Relaxed structures from a DFT study of Be on C's site in SiC (P63mc)

They can include metastable forms and reference structures, such as a clean host or a free molecule. Learned potentials proposed many of the starting structures, and made any amorphous part.

A periodic cell (BeC199Si200, charge -2), relaxed in r2SCAN:
400
Lattice="15.3893 0 0 -7.6947 13.3275 0 0 0 20.1545" pbc="T T T"
Si 3.077 0.002 0.002
Si 6.155 0.002 0.003
Si 9.243 0.007 0.009
Si 15.378 0.007 0.009
Si 1.535 2.664 0.002
Si 4.616 2.666 0
Si 7.698 2.664 0.002
Si 10.772 2.654 0.009
Si 13.85 2.654 0.01
Si 0.001 5.33 0.003
Si 3.077 5.331 0
Si 6.155 5.331 0
Si 9.231 5.33 0.003
Si 12.311 5.325 0.005
Si -1.538 7.996 0.003
Si 1.54 7.996 0.003
Si 4.616 8.001 0.002
Si 7.692 7.996 0.003
Si 10.771 7.996 0.003
Si -3.079 10.664 0.003
Si 0.005 10.666 0.005
Si 3.088 10.668 0.009
Si 6.145 10.668 0.009
Si 9.227 10.666 0.005
C 0.066 0 1.892
C 3.096 -0.001 1.89
C 6.137 -0.001 1.89
C 9.167 0 1.892
Be 12.311 0.001 1.909
C -1.507 2.724 1.892
C 1.542 2.668 1.891
C 4.616 2.667 1.889
C 7.691 2.668 1.891
C 10.739 2.724 1.892
C -3.078 5.34 1.892
C 0.007 5.348 1.89
C 3.078 5.331 1.889
C 6.154 5.331 1.889
C 9.225 5.348 1.89
C -4.616 7.997 1.891
C -1.54 7.997 1.891
C 1.528 7.981 1.89
C 4.616 7.993 1.891
C 7.705 7.981 1.89
C 3.043 10.605 1.892
C 6.189 10.605 1.892
C -6.149 10.658 1.892
C -3.078 10.661 1.891
C -0.008 10.658 1.892
Si -0.011 1.771 2.517
Si 3.077 1.776 2.516
Si 6.156 1.776 2.516
Si 9.244 1.771 2.517
Si 12.311 1.843 2.537
Si 1.537 4.443 2.516
Si 4.616 4.443 2.516
Si 7.696 4.443 2.516
Si -1.526 4.457 2.517
Si 10.759 4.457 2.517
Si -3.078 7.109 2.519
Si 0.001 7.108 2.519
Si 3.076 7.11 2.516
Si 6.156 7.11 2.516
Si 9.232 7.108 2.519
Si -4.617 9.773 2.519
Si -1.54 9.774 2.519
Si 1.533 9.755 2.517
Si 4.616 9.786 2.516
Si 7.699 9.755 2.517
Si -6.138 12.444 2.517
Si -3.078 12.441 2.519
Si -0.019 12.444 2.517
Si 3.021 12.407 2.537
Si 6.212 12.406 2.537
C -0.005 1.775 4.422
C 3.077 1.777 4.416
C 6.155 1.777 4.416
C 9.237 1.775 4.422
C 1.538 4.443 4.416
C 4.616 4.443 4.415
C 7.694 4.443 4.417
C -1.535 4.453 4.419
C 10.768 4.453 4.419
C -3.078 7.11 4.417
C -0.001 7.109 4.419
C 3.077 7.108 4.416
C 6.156 7.108 4.416
C 9.234 7.109 4.419
C -4.616 9.773 4.417
C -1.541 9.773 4.417
C 1.532 9.765 4.419
C 4.616 9.779 4.422
C 7.701 9.765 4.419
C -6.146 12.438 4.419
C -3.078 12.439 4.419
C -0.011 12.438 4.419
C 12.311 1.822 4.464
C 3.039 12.417 4.464
C 6.194 12.417 4.464
Si 3.078 -0.001 5.038
Si 6.155 -0.001 5.038
Si 12.311 0 4.983
Si -1.545 2.674 5.047
Si 1.531 2.662 5.034
Si 4.616 2.665 5.035
Si 7.701 2.662 5.034
Si 10.777 2.674 5.047
Si -3.078 5.33 5.035
Si -0.001 5.332 5.038
Si 3.076 5.332 5.035
Si 6.156 5.332 5.035
Si 9.234 5.332 5.038
Si -4.617 7.997 5.036
Si -1.54 7.997 5.036
Si 1.537 7.997 5.038
Si 4.616 8.005 5.034
Si 7.695 7.997 5.038
Si -6.157 10.663 5.035
Si -3.078 10.662 5.036
Si 0.001 10.663 5.035
Si 3.068 10.663 5.047
Si 6.165 10.663 5.047
Si -7.691 13.319 5.047
Si 1.535 13.32 5.047
C 0.008 0.004 6.942
C 3.079 0.002 6.932
C 6.154 0.002 6.932
C 9.225 0.005 6.942
C 12.311 0.001 6.917
C -1.532 2.671 6.942
C 1.54 2.667 6.93
C 4.616 2.667 6.929
C 7.692 2.667 6.93
C 10.764 2.671 6.942
C -3.078 5.332 6.93
C 0.002 5.332 6.932
C 3.078 5.331 6.928
C 6.155 5.331 6.929
C 9.231 5.332 6.932
C -4.617 7.997 6.929
C -1.539 7.997 6.929
C 1.539 7.995 6.932
C 4.616 7.994 6.93
C 7.694 7.995 6.932
C -6.156 10.662 6.93
C -3.078 10.662 6.929
C -0.001 10.662 6.93
C 3.077 10.653 6.942
C 6.156 10.653 6.942
Si 1.539 0.891 7.562
Si 4.616 0.889 7.558
Si 7.694 0.891 7.562
Si 10.776 0.887 7.551
Si 13.846 0.887 7.551
Si 0.001 3.554 7.562
Si 3.077 3.554 7.556
Si 6.156 3.554 7.556
Si 9.231 3.554 7.562
Si 12.311 3.552 7.558
Si -1.539 6.219 7.556
Si 1.539 6.22 7.558
Si 4.616 6.22 7.556
Si 7.694 6.22 7.558
Si 10.772 6.219 7.557
Si -3.078 8.885 7.556
Si 0 8.886 7.556
Si 3.079 8.884 7.562
Si 6.154 8.884 7.562
Si 9.232 8.886 7.557
Si -4.618 11.551 7.557
Si -1.539 11.552 7.556
Si 1.54 11.552 7.558
Si 4.616 11.555 7.551
Si 7.692 11.552 7.558
C 1.541 0.891 9.459
C 4.616 0.89 9.455
C 7.691 0.891 9.459
C 10.772 0.889 9.454
C 13.85 0.889 9.454
C 0.003 3.556 9.459
C 3.078 3.555 9.455
C 6.154 3.555 9.455
C 9.23 3.556 9.459
C 12.311 3.556 9.456
C -1.539 6.22 9.455
C 1.539 6.219 9.455
C 4.616 6.219 9.455
C 7.693 6.219 9.455
C 10.771 6.22 9.455
C -3.078 8.885 9.455
C 0 8.885 9.455
C 3.078 8.882 9.459
C 6.155 8.882 9.459
C 9.233 8.885 9.455
C -4.617 11.551 9.455
C -1.54 11.551 9.455
C 1.537 11.55 9.456
C 4.616 11.551 9.454
C 7.695 11.55 9.457
Si -0.001 0.001 10.074
Si 3.078 0.001 10.077
Si 6.155 0.001 10.077
Si 9.233 0.001 10.074
Si 12.311 0.001 10.073
Si -1.539 2.665 10.074
Si 1.54 2.667 10.079
Si 4.616 2.667 10.077
Si 7.693 2.667 10.079
Si 10.771 2.665 10.074
Si -3.078 5.331 10.075
Si 0.001 5.331 10.077
Si 3.078 5.331 10.077
Si 6.155 5.331 10.077
Si 9.232 5.332 10.077
Si -4.618 7.997 10.076
Si -1.539 7.997 10.076
Si 1.539 7.996 10.077
Si 4.616 7.995 10.079
Si 7.694 7.996 10.077
Si -6.157 10.662 10.076
Si -3.078 10.663 10.076
Si 0 10.663 10.075
Si 3.078 10.662 10.074
Si 6.154 10.662 10.074
C 0 0 11.964
C 3.079 0 11.966
C 6.154 0 11.966
C 9.232 0 11.964
C 12.311 0.001 11.963
C -1.539 2.667 11.964
C 1.54 2.667 11.968
C 4.616 2.666 11.967
C 7.693 2.667 11.967
C 10.771 2.667 11.964
C -3.078 5.333 11.964
C 0 5.332 11.966
C 3.077 5.331 11.967
C 6.155 5.331 11.967
C 9.232 5.333 11.966
C -4.617 7.997 11.966
C -1.54 7.997 11.966
C 1.537 7.996 11.966
C 4.616 7.995 11.968
C 7.695 7.996 11.966
C -6.155 10.661 11.964
C -3.079 10.662 11.966
C -0.002 10.662 11.964
C 3.077 10.661 11.964
C 6.156 10.661 11.964
Si -0.001 1.777 12.596
Si 3.077 1.777 12.598
Si 6.155 1.777 12.598
Si 9.233 1.778 12.596
Si 12.311 1.777 12.594
Si -1.54 4.444 12.595
Si 1.538 4.443 12.598
Si 4.616 4.443 12.598
Si 7.694 4.443 12.598
Si 10.772 4.444 12.595
Si -3.078 7.109 12.597
Si -0.001 7.109 12.598
Si 3.077 7.108 12.598
Si 6.156 7.109 12.598
Si 9.233 7.109 12.598
Si -4.617 9.774 12.598
Si -1.54 9.774 12.598
Si 1.537 9.774 12.595
Si 4.616 9.774 12.596
Si 7.695 9.773 12.595
Si -6.156 12.439 12.595
Si -3.078 12.439 12.598
Si -0.001 12.439 12.595
Si 3.077 12.44 12.594
Si 6.155 12.439 12.594
C 0 1.778 14.488
C 3.078 1.777 14.492
C 6.155 1.777 14.492
C 9.233 1.778 14.488
C 12.311 1.779 14.484
C -1.54 4.446 14.487
C 1.538 4.443 14.492
C 4.616 4.443 14.492
C 7.694 4.444 14.492
C 10.772 4.446 14.487
C -3.079 7.109 14.492
C -0.001 7.109 14.492
C 3.077 7.108 14.492
C 6.156 7.109 14.492
C 9.234 7.109 14.492
C -4.617 9.774 14.492
C -1.54 9.774 14.492
C 1.535 9.772 14.487
C 4.616 9.774 14.488
C 7.697 9.772 14.487
C -6.154 12.437 14.487
C -3.078 12.438 14.492
C -0.004 12.438 14.487
C 3.076 12.439 14.484
C 6.156 12.439 14.484
Si 3.077 -0.001 15.117
Si 6.155 -0.001 15.117
Si 12.311 0 15.114
Si -1.541 2.669 15.112
Si 1.537 2.665 15.118
Si 4.616 2.666 15.118
Si 7.696 2.665 15.118
Si 10.774 2.669 15.111
Si -3.078 5.332 15.117
Si -0.002 5.332 15.117
Si 3.077 5.332 15.118
Si 6.156 5.332 15.118
Si 9.234 5.332 15.117
Si -4.617 7.997 15.118
Si -1.54 7.997 15.118
Si 1.537 7.998 15.117
Si 4.616 7.999 15.117
Si 7.695 7.998 15.117
Si -6.156 10.662 15.117
Si -3.079 10.662 15.119
Si -0.001 10.662 15.117
Si 3.074 10.662 15.111
Si 6.159 10.662 15.111
Si -7.694 13.325 15.111
Si 1.537 13.325 15.111
C 3.078 0 17.003
C 6.154 0 17.003
C 12.311 0 16.99
C -1.54 2.674 16.988
C 1.538 2.666 17.003
C 4.616 2.666 17.004
C 7.694 2.666 17.002
C 10.772 2.674 16.988
C -3.078 5.332 17.004
C -0.001 5.332 17.003
C 3.077 5.331 17.004
C 6.155 5.331 17.004
C 9.233 5.332 17.003
C -4.617 7.997 17.005
C -1.54 7.997 17.006
C 1.537 7.997 17.003
C 4.616 7.997 17.002
C 7.695 7.997 17.003
C -6.156 10.662 17.004
C -3.079 10.662 17.005
C -0.002 10.662 17.004
C 3.07 10.659 16.988
C 6.162 10.659 16.988
C -7.689 13.324 16.988
C 1.532 13.324 16.988
Si 1.536 0.887 17.638
Si 4.616 0.888 17.637
Si 7.697 0.887 17.638
Si 10.762 0.895 17.622
Si 13.859 0.894 17.622
Si -0.004 3.553 17.639
Si 3.076 3.554 17.638
Si 6.157 3.554 17.638
Si 9.236 3.553 17.638
Si 12.311 3.55 17.638
Si -1.54 6.219 17.639
Si 1.538 6.22 17.637
Si 4.616 6.222 17.638
Si 7.695 6.22 17.637
Si 10.772 6.219 17.639
Si -3.079 8.885 17.639
Si 0 8.886 17.639
Si 3.077 8.888 17.638
Si 6.156 8.889 17.638
Si 9.232 8.886 17.639
Si 4.616 11.54 17.622
Si -4.619 11.551 17.639
Si -1.539 11.551 17.639
Si 1.542 11.553 17.637
Si 7.691 11.553 17.637
C 1.543 0.888 19.528
C 4.616 0.889 19.528
C 7.689 0.888 19.528
C 10.744 0.905 19.478
C 13.878 0.905 19.478
C 0.001 3.559 19.528
C 3.078 3.555 19.53
C 6.155 3.555 19.53
C 9.231 3.559 19.528
C 12.311 3.552 19.531
C -1.54 6.22 19.532
C 1.539 6.22 19.529
C 4.616 6.219 19.53
C 7.694 6.22 19.528
C 10.772 6.22 19.532
C -3.078 8.885 19.533
C -0.001 8.885 19.532
C 3.074 8.881 19.528
C 6.158 8.881 19.528
C 9.233 8.885 19.532
C 4.616 11.518 19.478
C -4.617 11.551 19.532
C -1.54 11.551 19.532
C 1.54 11.552 19.531
C 7.692 11.552 19.531
Si 12.311 0 20.113
